Relaxed structures from a DFT study of interstitial Si inside the layer in free-standing monolayer 2H-MoSe2

They can include metastable forms and reference structures, such as a clean host or a free molecule. Learned potentials proposed many of the starting structures, and made any amorphous part.

A slab (Mo36Se72Si, charge +1, net moment 1 μB), relaxed in HSE06:
109
Lattice="19.6876 0 0 -9.8438 17.05 0 0 0 19" pbc="T T F"
Se 4.719 15.985 7.734
Se 6.585 1.9 7.845
Se 9.837 1.894 7.845
Se 8.213 4.743 7.847
Se -1.622 4.902 7.763
Se -3.292 7.613 7.85
Se 0.017 7.629 7.843
Se 3.297 7.594 7.845
Se 6.574 7.582 7.847
Se 9.845 7.578 7.846
Se 13.12 7.582 7.846
Se -4.922 10.419 7.842
Se -1.648 10.426 7.842
Se 1.628 10.417 7.841
Se 4.919 10.412 7.845
Se 11.486 10.412 7.846
Se -6.537 13.234 7.85
Se -0.027 13.245 7.84
Se 3.223 13.209 7.845
Se -3.279 13.25 7.842
Se -8.051 16.037 7.763
Se -4.869 16.091 7.843
Se -1.649 16.092 7.841
Se 1.567 16.078 7.845
Se 0.09 1.947 7.871
Se 3.332 1.895 7.852
Se 13.104 1.875 7.859
Se 16.382 1.909 7.87
Se 4.941 4.747 7.85
Se 11.486 4.735 7.852
Se 1.667 4.779 7.852
Se 14.766 4.75 7.852
Se 8.203 10.421 7.852
Se 6.536 13.251 7.859
Se 9.857 13.253 7.852
Se 8.203 16.071 7.87
Mo 6.585 0.001 9.5
Si 17.94 0.882 9.5
Mo 4.956 2.846 9.5
Mo 8.213 2.849 9.5
Mo 11.474 2.831 9.5
Mo 1.717 2.885 9.5
Mo 14.736 2.857 9.5
Mo -1.596 3.181 9.5
Mo -3.267 5.721 9.5
Mo 3.303 5.71 9.5
Mo 6.578 5.691 9.5
Mo 9.848 5.687 9.5
Mo 13.13 5.692 9.5
Mo 0.005 5.752 9.5
Mo -1.638 8.548 9.5
Mo 1.654 8.543 9.5
Mo 4.934 8.529 9.5
Mo 8.209 8.526 9.5
Mo 11.482 8.523 9.5
Mo 14.754 8.539 9.5
Mo 3.261 11.337 9.5
Mo 13.132 11.349 9.5
Mo -3.285 11.364 9.5
Mo -0.013 11.362 9.5
Mo 6.548 11.362 9.5
Mo 9.854 11.365 9.5
Mo -8.163 14.202 9.5
Mo -4.9 14.198 9.5
Mo -1.651 14.199 9.5
Mo 1.595 14.182 9.5
Mo 4.836 14.175 9.5
Mo 8.201 14.173 9.5
Mo 6.165 16.821 9.5
Mo -9.529 16.919 9.5
Mo -6.5 17.02 9.5
Mo -0.035 17.047 9.5
Mo 3.21 16.991 9.5
Se 0.089 1.947 11.128
Se 3.332 1.895 11.147
Se 13.104 1.875 11.141
Se 16.382 1.909 11.129
Se 4.941 4.747 11.149
Se 11.486 4.735 11.147
Se 1.667 4.779 11.147
Se 14.766 4.751 11.147
Se -3.292 7.613 11.15
Se 8.203 10.421 11.147
Se -6.537 13.234 11.149
Se 6.536 13.251 11.141
Se 9.857 13.253 11.147
Se 8.203 16.072 11.13
Se 6.585 1.9 11.154
Se 9.837 1.894 11.155
Se 8.213 4.743 11.153
Se -1.621 4.901 11.236
Se 0.017 7.629 11.156
Se 3.297 7.594 11.155
Se 6.574 7.582 11.153
Se 9.845 7.578 11.153
Se 13.12 7.582 11.154
Se -4.922 10.419 11.158
Se -1.648 10.426 11.157
Se 1.628 10.417 11.159
Se 4.919 10.412 11.155
Se 11.486 10.412 11.154
Se -0.028 13.245 11.159
Se 3.223 13.209 11.155
Se -3.279 13.25 11.157
Se -8.051 16.037 11.236
Se -4.869 16.091 11.156
Se -1.649 16.092 11.159
Se 1.567 16.078 11.155
Se 4.719 15.985 11.266

A slab (Mo36Se72Si), relaxed in HSE06:
109
Lattice="19.6876 0 0 -9.8438 17.05 0 0 0 19" pbc="T T F"
Se -1.64 4.927 7.749
Se 6.575 1.896 7.848
Se 9.833 1.896 7.848
Se 8.204 4.74 7.85
Se -3.293 7.636 7.846
Se 0.014 7.635 7.846
Se 3.289 7.588 7.847
Se 6.567 7.577 7.849
Se 9.842 7.577 7.85
Se 13.12 7.588 7.848
Se -4.914 10.425 7.843
Se -1.64 10.437 7.842
Se 1.634 10.424 7.842
Se 4.918 10.41 7.847
Se 11.491 10.41 7.848
Se -6.519 13.223 7.848
Se 3.239 13.222 7.846
Se -3.266 13.253 7.843
Se -0.014 13.253 7.842
Se -8.037 16.008 7.751
Se 4.759 16.008 7.75
Se -4.865 16.086 7.848
Se -1.64 16.095 7.843
Se 1.586 16.086 7.847
Se 0.048 1.922 7.885
Se 3.31 1.882 7.858
Se 13.097 1.883 7.855
Se 16.36 1.921 7.885
Se 4.926 4.738 7.855
Se 11.483 4.738 7.854
Se 1.645 4.766 7.857
Se 14.764 4.767 7.855
Se 8.205 10.417 7.855
Se 6.539 13.244 7.857
Se 9.869 13.244 7.857
Se 8.205 16.048 7.887
Mo 6.59 -0.002 9.501
Si 18.049 0.948 9.499
Mo 4.94 2.836 9.501
Mo 8.204 2.847 9.501
Mo 11.468 2.836 9.5
Mo 1.691 2.87 9.501
Mo 14.716 2.871 9.499
Mo -1.64 3.222 9.498
Mo 3.285 5.702 9.501
Mo 6.567 5.686 9.501
Mo 9.842 5.686 9.501
Mo 13.123 5.702 9.5
Mo -3.269 5.758 9.499
Mo -0.01 5.758 9.499
Mo -4.932 8.55 9.501
Mo 1.653 8.549 9.5
Mo 4.927 8.523 9.501
Mo 8.204 8.522 9.501
Mo 11.482 8.523 9.501
Mo -1.64 8.563 9.5
Mo -6.546 11.345 9.502
Mo 3.267 11.345 9.5
Mo -3.275 11.37 9.501
Mo -0.004 11.37 9.501
Mo 6.549 11.355 9.501
Mo 9.859 11.355 9.502
Mo -8.133 14.182 9.501
Mo -4.888 14.19 9.502
Mo -1.64 14.203 9.501
Mo 1.609 14.19 9.5
Mo 4.853 14.182 9.5
Mo 8.204 14.151 9.501
Mo -9.513 16.861 9.501
Mo 6.235 16.86 9.5
Mo -6.503 17.003 9.502
Mo -0.025 17.048 9.501
Mo 3.224 17.004 9.5
Se 0.045 1.923 11.114
Se 3.31 1.882 11.145
Se 13.099 1.883 11.143
Se 16.36 1.922 11.112
Se 4.925 4.738 11.147
Se 11.483 4.738 11.147
Se 1.644 4.767 11.144
Se 14.765 4.766 11.143
Se 8.204 10.417 11.147
Se 6.539 13.244 11.144
Se 9.869 13.245 11.145
Se 8.204 16.049 11.114
Se 6.575 1.896 11.155
Se 9.834 1.896 11.154
Se 8.204 4.74 11.153
Se -1.64 4.926 11.248
Se -3.293 7.635 11.154
Se 0.014 7.635 11.154
Se 3.288 7.588 11.154
Se 6.566 7.577 11.153
Se 9.842 7.577 11.153
Se 13.12 7.587 11.154
Se -4.914 10.424 11.16
Se -1.639 10.437 11.159
Se 1.635 10.424 11.159
Se 4.918 10.41 11.154
Se 11.491 10.41 11.155
Se -6.519 13.223 11.155
Se 3.24 13.222 11.154
Se -3.265 13.253 11.16
Se -0.013 13.253 11.159
Se 4.759 16.008 11.249
Se -4.865 16.086 11.155
Se -1.639 16.095 11.159
Se 1.587 16.086 11.154
Se -8.038 16.008 11.251

A slab (Mo36Se72Si, charge -1, net moment 1 μB), relaxed in r2SCAN+rVV10:
109
Lattice="19.822 0 0 -9.911 17.1663 0 0 0 19" pbc="T T F"
Se -1.683 4.972 7.735
Se -8.095 16.126 7.74
Se 4.811 16.126 7.735
Se 3.381 1.859 7.808
Se 6.636 1.899 7.835
Se 9.911 1.905 7.832
Se 13.197 1.898 7.848
Se 4.945 4.756 7.847
Se 8.255 4.766 7.837
Se 11.558 4.769 7.844
Se 14.856 4.802 7.848
Se 3.298 7.624 7.837
Se 6.601 7.62 7.838
Se 9.903 7.627 7.836
Se 13.205 7.642 7.837
Se -3.323 7.703 7.839
Se 0.004 7.698 7.828
Se -4.949 10.503 7.832
Se -1.649 10.515 7.831
Se 1.648 10.495 7.833
Se 4.949 10.477 7.834
Se 8.256 10.488 7.84
Se 11.565 10.485 7.835
Se -6.561 13.318 7.834
Se -3.279 13.344 7.829
Se -0.004 13.345 7.83
Se 3.271 13.316 7.834
Se 6.589 13.34 7.844
Se 9.938 13.341 7.844
Se -4.887 16.186 7.835
Se -1.636 16.201 7.828
Se 1.613 16.197 7.836
Se 16.468 1.927 7.863
Se 0.051 1.965 7.888
Se 1.615 4.771 7.879
Se 8.271 16.173 7.875
Si 18.184 0.986 9.5
Mo 1.81 2.815 9.499
Mo 4.986 2.829 9.496
Mo 8.273 2.858 9.494
Mo 11.547 2.852 9.496
Mo 14.828 2.889 9.499
Mo -1.723 3.275 9.501
Mo 3.295 5.73 9.497
Mo 6.603 5.714 9.494
Mo 9.903 5.723 9.494
Mo 13.204 5.743 9.497
Mo -3.314 5.812 9.5
Mo -0.079 5.829 9.5
Mo -4.975 8.618 9.497
Mo -1.648 8.635 9.498
Mo 1.656 8.606 9.497
Mo 4.951 8.576 9.494
Mo 8.252 8.579 9.492
Mo 11.555 8.584 9.494
Mo -6.595 11.429 9.494
Mo 3.294 11.426 9.494
Mo 6.593 11.431 9.492
Mo 9.921 11.436 9.492
Mo -3.295 11.455 9.496
Mo -0.001 11.453 9.496
Mo -8.186 14.286 9.494
Mo -4.911 14.283 9.495
Mo -1.641 14.3 9.495
Mo 1.632 14.288 9.494
Mo 4.894 14.288 9.494
Mo 8.266 14.258 9.493
Mo -9.576 16.984 9.498
Mo 6.292 16.979 9.497
Mo -6.533 17.112 9.496
Mo 3.264 17.118 9.496
Mo -3.26 17.155 9.495
Mo -0.013 17.164 9.495
Se 13.195 1.897 11.145
Se 16.466 1.925 11.135
Se 0.052 1.965 11.11
Se 1.618 4.772 11.119
Se 4.947 4.756 11.143
Se 11.555 4.769 11.147
Se 14.853 4.803 11.149
Se 6.602 7.621 11.149
Se 9.902 7.628 11.15
Se 8.256 10.488 11.145
Se 6.59 13.338 11.142
Se 9.937 13.34 11.142
Se 8.271 16.168 11.117
Se 3.384 1.858 11.186
Se 6.637 1.899 11.155
Se 9.91 1.904 11.157
Se 8.255 4.767 11.151
Se 3.3 7.625 11.154
Se 13.203 7.643 11.155
Se -3.324 7.705 11.158
Se 0.005 7.7 11.169
Se -4.951 10.505 11.159
Se -1.649 10.518 11.162
Se 1.649 10.497 11.158
Se 4.951 10.478 11.152
Se 11.563 10.485 11.152
Se -6.562 13.318 11.155
Se -3.279 13.345 11.162
Se -0.004 13.346 11.16
Se 3.272 13.316 11.155
Se -4.885 16.186 11.155
Se -1.636 16.201 11.161
Se 1.612 16.196 11.154
Se -1.683 4.973 11.265
Se -8.093 16.124 11.252
Se 4.81 16.124 11.257

A slab (Mo36Se72Si, charge -2), relaxed in r2SCAN+rVV10:
109
Lattice="19.822 0 0 -9.911 17.1663 0 0 0 19" pbc="T T F"
Se 6.623 1.911 7.845
Se 9.925 1.907 7.842
Se -0.013 2.172 7.804
Se 4.97 4.78 7.847
Se 8.279 4.767 7.846
Se 1.679 4.877 7.798
Se -1.655 5.028 7.757
Se 6.62 7.625 7.841
Se 9.927 7.619 7.844
Se 13.23 7.625 7.845
Se -3.312 7.73 7.824
Se 0.017 7.717 7.842
Se 3.316 7.657 7.839
Se -4.948 10.509 7.834
Se -1.653 10.53 7.831
Se 1.638 10.504 7.831
Se 4.943 10.47 7.836
Se 8.258 10.473 7.85
Se 11.579 10.476 7.844
Se -6.565 13.32 7.832
Se -0.022 13.348 7.83
Se 3.24 13.298 7.837
Se 6.548 13.294 7.835
Se 9.911 13.316 7.847
Se -3.293 13.355 7.836
Se -8.132 16.1 7.766
Se 4.773 16.086 7.753
Se -4.87 16.193 7.799
Se -1.642 16.208 7.834
Se 1.599 16.189 7.839
Se 16.62 1.829 7.925
Se 3.316 1.928 7.863
Se 13.239 1.878 7.851
Se 11.596 4.756 7.852
Se 14.925 4.764 7.869
Se 8.143 16.1 7.872
Si 0.999 0.238 9.499
Mo 18.511 0.793 9.501
Mo 11.581 2.841 9.5
Mo 14.888 2.827 9.5
Mo 4.982 2.876 9.5
Mo 8.277 2.86 9.5
Mo 1.677 3.052 9.5
Mo -1.627 3.302 9.5
Mo 6.625 5.727 9.5
Mo 9.934 5.715 9.5
Mo 13.25 5.72 9.5
Mo 0.026 5.825 9.5
Mo 3.314 5.765 9.5
Mo -3.259 5.87 9.5
Mo -4.954 8.622 9.5
Mo 1.667 8.629 9.5
Mo 4.964 8.582 9.5
Mo 8.27 8.568 9.5
Mo 11.578 8.573 9.5
Mo -1.659 8.655 9.5
Mo -6.58 11.437 9.5
Mo 3.281 11.414 9.5
Mo 6.574 11.41 9.5
Mo 9.924 11.417 9.5
Mo -3.297 11.461 9.5
Mo -0.008 11.461 9.5
Mo 4.862 14.244 9.5
Mo 8.215 14.159 9.5
Mo 11.608 14.194 9.499
Mo -4.921 14.309 9.499
Mo -1.651 14.304 9.5
Mo 1.606 14.282 9.5
Mo 6.289 16.897 9.5
Mo -6.437 17.099 9.499
Mo 3.249 17.099 9.5
Mo -3.269 17.159 9.499
Mo -0.015 17.163 9.5
Se 16.62 1.829 11.076
Se 3.316 1.928 11.137
Se 13.239 1.878 11.148
Se 11.595 4.756 11.148
Se 14.925 4.764 11.131
Se 8.258 10.473 11.15
Se 8.142 16.099 11.128
Se 6.623 1.911 11.154
Se 9.925 1.907 11.157
Se -0.013 2.173 11.196
Se 4.97 4.78 11.153
Se 8.279 4.767 11.154
Se 1.679 4.877 11.201
Se -1.656 5.028 11.243
Se 6.62 7.625 11.158
Se 9.927 7.619 11.155
Se 13.23 7.625 11.155
Se -3.312 7.73 11.176
Se 0.017 7.717 11.157
Se 3.316 7.657 11.16
Se -4.948 10.509 11.165
Se -1.653 10.531 11.168
Se 1.638 10.504 11.169
Se 4.943 10.47 11.164
Se 11.579 10.476 11.156
Se -6.565 13.32 11.167
Se -0.023 13.348 11.169
Se 3.24 13.298 11.163
Se 6.548 13.294 11.164
Se 9.912 13.316 11.152
Se -3.293 13.355 11.163
Se -8.132 16.101 11.232
Se 4.773 16.086 11.247
Se -4.87 16.193 11.199
Se -1.642 16.208 11.165
Se 1.598 16.189 11.161

A slab (Mo36Se72Si, charge -2), relaxed in r2SCAN+rVV10:
109
Lattice="19.822 0 0 -9.911 17.1663 0 0 0 19" pbc="T T F"
Se 7.941 15.922 7.46
Se 16.579 1.918 7.833
Se 4.691 16.09 7.758
Se 13.2 1.88 7.918
Se 0.25 2.182 7.863
Se 14.897 4.767 7.914
Se -1.582 4.874 7.924
Se 13.225 7.617 7.947
Se 8.241 10.455 7.946
Se 11.578 10.466 7.948
Se 6.501 13.239 7.857
Se 3.208 13.286 7.93
Se 9.961 13.298 7.897
Se 1.556 16.184 7.949
Se 6.596 1.912 8.039
Se 9.889 1.898 7.983
Se 8.255 4.76 8.011
Se 11.566 4.755 7.958
Se 1.732 4.914 8.027
Se 6.603 7.617 8.005
Se 9.913 7.612 7.969
Se -3.286 7.653 7.951
Se 0.022 7.687 7.989
Se 3.322 7.678 8.013
Se -4.946 10.489 7.956
Se -1.658 10.504 7.973
Se 1.624 10.488 7.982
Se 4.921 10.463 7.963
Se -6.575 13.347 7.959
Se -0.046 13.339 7.971
Se -3.311 13.353 7.989
Se -4.94 16.215 7.995
Se -1.682 16.209 7.998
Se 3.318 1.925 8.128
Se 4.964 4.775 8.057
Se -8.277 16.208 8.082
Si 18.416 0.484 8.783
Mo 8.203 14.199 9.435
Mo 6.321 16.937 9.38
Mo 14.901 2.829 9.528
Mo 4.87 14.272 9.528
Mo 11.58 2.839 9.603
Mo -1.492 2.999 9.569
Mo -3.281 5.734 9.586
Mo 9.933 5.714 9.634
Mo 13.244 5.7 9.591
Mo -4.95 8.576 9.606
Mo -1.652 8.61 9.632
Mo 8.268 8.575 9.629
Mo 11.575 8.564 9.609
Mo -6.592 11.433 9.61
Mo -3.308 11.437 9.632
Mo 3.277 11.428 9.627
Mo 6.568 11.429 9.591
Mo 9.9 11.419 9.58
Mo -0.019 11.45 9.642
Mo 11.575 14.202 9.62
Mo 1.607 14.282 9.616
Mo 3.251 17.109 9.564
Mo -0.021 17.156 9.641
Mo 4.991 2.879 9.723
Mo 8.276 2.855 9.67
Mo 6.626 5.733 9.682
Mo 0.03 5.818 9.662
Mo 3.348 5.829 9.707
Mo 1.655 8.624 9.667
Mo 4.966 8.615 9.663
Mo -4.943 14.302 9.654
Mo -1.661 14.295 9.65
Mo -6.521 17.076 9.716
Mo -3.292 17.154 9.681
Mo 1.673 3.104 9.757
Mo 0.588 0.548 9.877
Se 8.42 16.285 10.888
Se 16.596 1.771 11.054
Se 13.275 1.873 11.209
Se 14.907 4.702 11.217
Se 9.84 13.349 11.196
Se 6.597 13.389 11.181
Se 4.908 16.141 11.24
Se 3.314 1.915 11.341
Se 6.642 1.9 11.349
Se 9.952 1.901 11.296
Se 11.608 4.746 11.261
Se -1.655 4.827 11.281
Se 8.299 4.772 11.316
Se -3.31 7.622 11.263
Se 9.934 7.629 11.281
Se 13.23 7.601 11.257
Se -0.014 7.698 11.322
Se 3.328 7.725 11.35
Se 6.633 7.657 11.315
Se -4.964 10.47 11.275
Se -1.669 10.499 11.299
Se 1.637 10.524 11.312
Se 4.958 10.531 11.297
Se 8.25 10.504 11.253
Se 11.553 10.484 11.251
Se -6.603 13.307 11.293
Se -3.307 13.33 11.303
Se -0.013 13.348 11.304
Se 3.286 13.347 11.254
Se -1.639 16.196 11.32
Se 1.641 16.195 11.271
Se 4.986 4.803 11.361
Se 1.694 4.971 11.396
Se -8.171 16.089 11.397
Se -4.895 16.17 11.37
Se 0.043 2.262 11.54

A slab (Mo36Se72Si, charge -2, net moment 2 μB), relaxed in r2SCAN+rVV10:
109
Lattice="19.822 0 0 -9.911 17.1663 0 0 0 19" pbc="T T F"
Se 7.804 15.868 7.44
Se 16.599 1.934 7.836
Se 4.616 16.068 7.809
Se 0.283 2.117 7.906
Se 6.444 13.209 7.907
Se 13.164 1.86 7.965
Se -1.564 4.85 8.027
Se 11.571 4.755 8.032
Se 14.904 4.755 8.005
Se 9.921 7.622 8.043
Se 13.229 7.62 8.026
Se -3.285 7.651 8.032
Se 4.902 10.444 8.04
Se -4.951 10.494 8.037
Se 8.245 10.473 8.013
Se 11.576 10.485 8.012
Se 3.166 13.263 8.006
Se -6.58 13.369 8.035
Se 9.954 13.353 7.951
Se 1.515 16.166 8.027
Se 6.625 1.917 8.114
Se 9.885 1.894 8.061
Se 4.995 4.79 8.123
Se 8.271 4.768 8.086
Se 1.745 4.88 8.103
Se 6.612 7.628 8.08
Se 0.021 7.664 8.078
Se 3.318 7.658 8.097
Se -1.669 10.491 8.064
Se 1.606 10.468 8.07
Se -0.07 13.322 8.059
Se -3.318 13.352 8.071
Se -4.924 16.231 8.085
Se -1.691 16.202 8.083
Se -8.198 16.275 8.087
Se 3.39 1.947 8.16
Si 18.295 0.481 8.669
Mo 6.248 16.935 9.408
Mo 8.137 14.205 9.461
Mo 14.837 2.791 9.6
Mo 9.906 11.456 9.636
Mo 4.832 14.26 9.589
Mo 3.21 17.097 9.631
Mo 11.574 2.831 9.674
Mo -1.362 2.949 9.66
Mo 8.287 2.864 9.749
Mo -3.27 5.741 9.67
Mo 9.943 5.722 9.708
Mo 13.243 5.698 9.666
Mo 0.048 5.786 9.743
Mo -4.949 8.58 9.687
Mo -1.657 8.595 9.721
Mo 4.964 8.602 9.741
Mo 8.277 8.594 9.699
Mo 11.577 8.583 9.681
Mo -6.609 11.448 9.681
Mo -3.319 11.44 9.718
Mo -0.033 11.437 9.733
Mo 3.261 11.413 9.709
Mo 6.555 11.422 9.656
Mo -8.243 14.315 9.665
Mo -4.949 14.312 9.73
Mo -1.678 14.291 9.739
Mo 1.578 14.269 9.699
Mo -0.039 17.152 9.725
Mo 6.624 -0.001 9.765
Mo 0.429 0.423 9.843
Mo 5.027 2.898 9.793
Mo 1.725 3.013 9.792
Mo 6.647 5.745 9.757
Mo 3.366 5.797 9.779
Mo 1.652 8.604 9.753
Mo -6.517 17.148 9.779
Se 8.302 16.279 10.913
Se 16.603 1.781 11.082
Se 6.572 13.386 11.236
Se 9.82 13.418 11.224
Se 13.249 1.855 11.293
Se 11.613 4.744 11.335
Se 14.916 4.687 11.282
Se 13.227 7.602 11.331
Se 8.261 10.535 11.314
Se 11.54 10.512 11.319
Se -6.638 13.344 11.344
Se 3.266 13.336 11.331
Se 4.88 16.139 11.294
Se 3.366 1.939 11.424
Se 6.663 1.912 11.431
Se 9.953 1.902 11.376
Se -1.648 4.803 11.358
Se 5.013 4.814 11.438
Se 8.316 4.785 11.394
Se 1.713 4.9 11.446
Se -3.316 7.616 11.351
Se 9.941 7.644 11.351
Se -0.011 7.666 11.406
Se 3.329 7.695 11.425
Se 6.648 7.67 11.39
Se -4.984 10.479 11.352
Se -1.683 10.487 11.387
Se 1.628 10.505 11.398
Se 4.953 10.52 11.371
Se -3.327 13.332 11.391
Se -0.032 13.335 11.393
Se -8.181 16.168 11.448
Se -4.907 16.19 11.434
Se -1.649 16.195 11.409
Se 1.619 16.183 11.352
Se 0.114 2.156 11.56

A slab (Mo36Se72Si, charge -2, net moment 2 μB), relaxed in r2SCAN+rVV10:
109
Lattice="19.822 0 0 -9.911 17.1663 0 0 0 19" pbc="T T F"
Se 6.631 1.912 7.845
Se 9.933 1.906 7.843
Se -0.002 2.172 7.816
Se 4.975 4.784 7.847
Se 8.284 4.768 7.846
Se 1.676 4.887 7.815
Se -1.641 5.039 7.754
Se 6.624 7.628 7.843
Se 9.93 7.62 7.844
Se 13.229 7.628 7.844
Se -3.312 7.728 7.833
Se 0.017 7.738 7.835
Se 3.321 7.664 7.839
Se -4.951 10.512 7.833
Se -1.657 10.535 7.831
Se 1.637 10.509 7.831
Se 4.941 10.473 7.834
Se 8.258 10.475 7.85
Se 11.576 10.481 7.846
Se -6.57 13.326 7.834
Se -0.027 13.349 7.83
Se 3.235 13.295 7.835
Se 6.542 13.292 7.834
Se 9.905 13.324 7.85
Se -3.296 13.356 7.837
Se -8.149 16.109 7.778
Se 4.76 16.079 7.753
Se -4.874 16.193 7.798
Se -1.646 16.209 7.835
Se 1.586 16.182 7.831
Se 16.638 1.835 7.919
Se 3.336 1.92 7.859
Se 13.252 1.87 7.859
Se 11.601 4.754 7.851
Se 14.92 4.772 7.857
Se 8.126 16.103 7.87
Si 0.986 0.275 9.5
Mo 18.478 0.796 9.5
Mo 11.59 2.841 9.5
Mo 4.993 2.878 9.5
Mo 8.285 2.86 9.5
Mo 14.896 2.856 9.5
Mo 1.712 3.045 9.5
Mo -1.606 3.322 9.5
Mo 6.629 5.727 9.5
Mo 9.941 5.714 9.5
Mo 13.252 5.723 9.5
Mo 3.326 5.776 9.5
Mo -3.263 5.853 9.5
Mo 0.013 5.863 9.5
Mo -4.959 8.628 9.5
Mo 1.669 8.634 9.5
Mo 4.966 8.588 9.5
Mo 8.273 8.569 9.5
Mo 11.578 8.575 9.5
Mo -1.652 8.661 9.5
Mo -6.581 11.44 9.5
Mo 3.279 11.415 9.5
Mo 6.571 11.409 9.5
Mo 9.919 11.423 9.5
Mo -3.303 11.46 9.5
Mo -0.012 11.462 9.5
Mo 4.855 14.239 9.5
Mo 8.203 14.164 9.5
Mo 11.603 14.204 9.5
Mo -4.924 14.312 9.5
Mo -1.653 14.305 9.5
Mo 1.6 14.28 9.5
Mo 6.27 16.888 9.5
Mo -6.441 17.094 9.5
Mo 3.235 17.073 9.5
Mo -3.273 17.157 9.5
Mo -0.017 17.16 9.5
Se 16.638 1.835 11.081
Se 3.336 1.92 11.14
Se 13.252 1.87 11.141
Se 11.601 4.754 11.149
Se 14.92 4.772 11.143
Se 9.905 13.324 11.15
Se 8.125 16.102 11.13
Se 6.631 1.912 11.154
Se 9.933 1.906 11.157
Se -0.002 2.172 11.185
Se 4.975 4.784 11.152
Se 8.284 4.768 11.153
Se 1.677 4.887 11.185
Se -1.641 5.039 11.246
Se 6.624 7.628 11.157
Se 9.93 7.62 11.155
Se 13.229 7.628 11.155
Se -3.312 7.728 11.167
Se 0.017 7.738 11.165
Se 3.321 7.664 11.161
Se -4.951 10.512 11.167
Se -1.657 10.535 11.169
Se 1.637 10.509 11.168
Se 4.941 10.473 11.166
Se 8.258 10.475 11.15
Se 11.576 10.481 11.154
Se -6.57 13.326 11.166
Se -0.027 13.349 11.17
Se 3.235 13.295 11.164
Se 6.542 13.292 11.165
Se -3.296 13.356 11.163
Se -8.149 16.11 11.221
Se 4.759 16.079 11.247
Se -4.874 16.193 11.201
Se -1.646 16.209 11.164
Se 1.586 16.182 11.168

A slab (Mo36Se72Si), relaxed in r2SCAN+rVV10:
109
Lattice="19.822 0 0 -9.911 17.1663 0 0 0 19" pbc="T T F"
Se 8.336 16.252 6.75
Se 16.532 1.838 8.911
Se 0.013 1.89 8.883
Se 3.305 1.908 8.887
Se 6.607 1.908 8.875
Se 9.914 1.904 8.87
Se 13.227 1.893 8.88
Se -1.647 4.748 8.874
Se 14.875 4.747 8.865
Se 1.654 4.758 8.881
Se 4.957 4.767 8.875
Se 8.261 4.769 8.869
Se 11.566 4.762 8.867
Se -3.302 7.622 8.863
Se 0.002 7.624 8.868
Se 3.305 7.63 8.874
Se 6.607 7.633 8.87
Se 9.907 7.635 8.867
Se 13.213 7.628 8.862
Se -4.961 10.494 8.863
Se -1.65 10.491 8.868
Se 1.654 10.493 8.875
Se 4.956 10.5 8.88
Se 8.253 10.507 8.88
Se 11.549 10.507 8.865
Se -6.623 13.365 8.873
Se -3.307 13.355 8.868
Se 0.003 13.352 8.875
Se 3.322 13.361 8.902
Se 6.598 13.385 8.872
Se 9.858 13.397 8.911
Se -8.269 16.232 8.883
Se -4.963 16.219 8.88
Se -1.651 16.213 8.874
Se 1.661 16.208 8.88
Se 4.98 16.187 8.873
Si 8.404 16.299 8.865
Mo 3.304 0.006 10.55
Mo 6.61 0.001 10.532
Mo 9.914 0.001 10.531
Mo -1.629 2.844 10.54
Mo 14.874 2.85 10.538
Mo 1.657 2.858 10.55
Mo 4.961 2.864 10.538
Mo 8.263 2.862 10.528
Mo 11.566 2.855 10.528
Mo 0 5.72 10.529
Mo 3.307 5.724 10.532
Mo 6.61 5.725 10.528
Mo 9.914 5.723 10.522
Mo 13.221 5.716 10.519
Mo 16.519 5.712 10.521
Mo -4.956 8.582 10.517
Mo -1.652 8.58 10.522
Mo 1.65 8.583 10.529
Mo 4.958 8.585 10.531
Mo 8.256 8.588 10.528
Mo 11.561 8.59 10.519
Mo -3.306 11.445 10.522
Mo 0 11.444 10.53
Mo 3.303 11.438 10.54
Mo 13.207 11.449 10.521
Mo 6.6 11.466 10.542
Mo 9.905 11.455 10.538
Mo -8.263 14.333 10.539
Mo -4.958 14.306 10.529
Mo -1.653 14.303 10.529
Mo 1.647 14.307 10.54
Mo 3.319 17.148 10.542
Mo 0.027 0.016 10.583
Mo 4.988 14.323 10.566
Mo 8.158 14.33 10.577
Mo 6.578 17.066 10.578
Se 0.002 1.939 12.228
Se 3.314 1.913 12.205
Se 6.615 1.909 12.19
Se 9.914 1.909 12.186
Se 13.218 1.905 12.188
Se 16.525 1.882 12.192
Se -1.655 4.765 12.183
Se 1.655 4.778 12.192
Se 4.961 4.774 12.19
Se 8.266 4.772 12.182
Se 11.568 4.769 12.178
Se 14.87 4.764 12.183
Se -3.307 7.625 12.175
Se -0.005 7.628 12.184
Se 3.304 7.631 12.187
Se 6.61 7.63 12.187
Se 9.914 7.633 12.178
Se 13.215 7.629 12.173
Se -4.96 10.489 12.174
Se -1.658 10.487 12.18
Se 1.645 10.486 12.191
Se 4.954 10.484 12.195
Se 8.259 10.494 12.188
Se 11.562 10.495 12.183
Se -3.307 13.347 12.184
Se -0.007 13.348 12.191
Se 3.298 13.348 12.196
Se -6.613 13.35 12.182
Se 9.892 13.369 12.191
Se -8.231 16.198 12.227
Se -4.946 16.21 12.192
Se -1.65 16.211 12.186
Se 1.645 16.213 12.195
Se 8.263 16.214 12.229
Se 6.601 13.334 12.25
Se 4.936 16.214 12.25
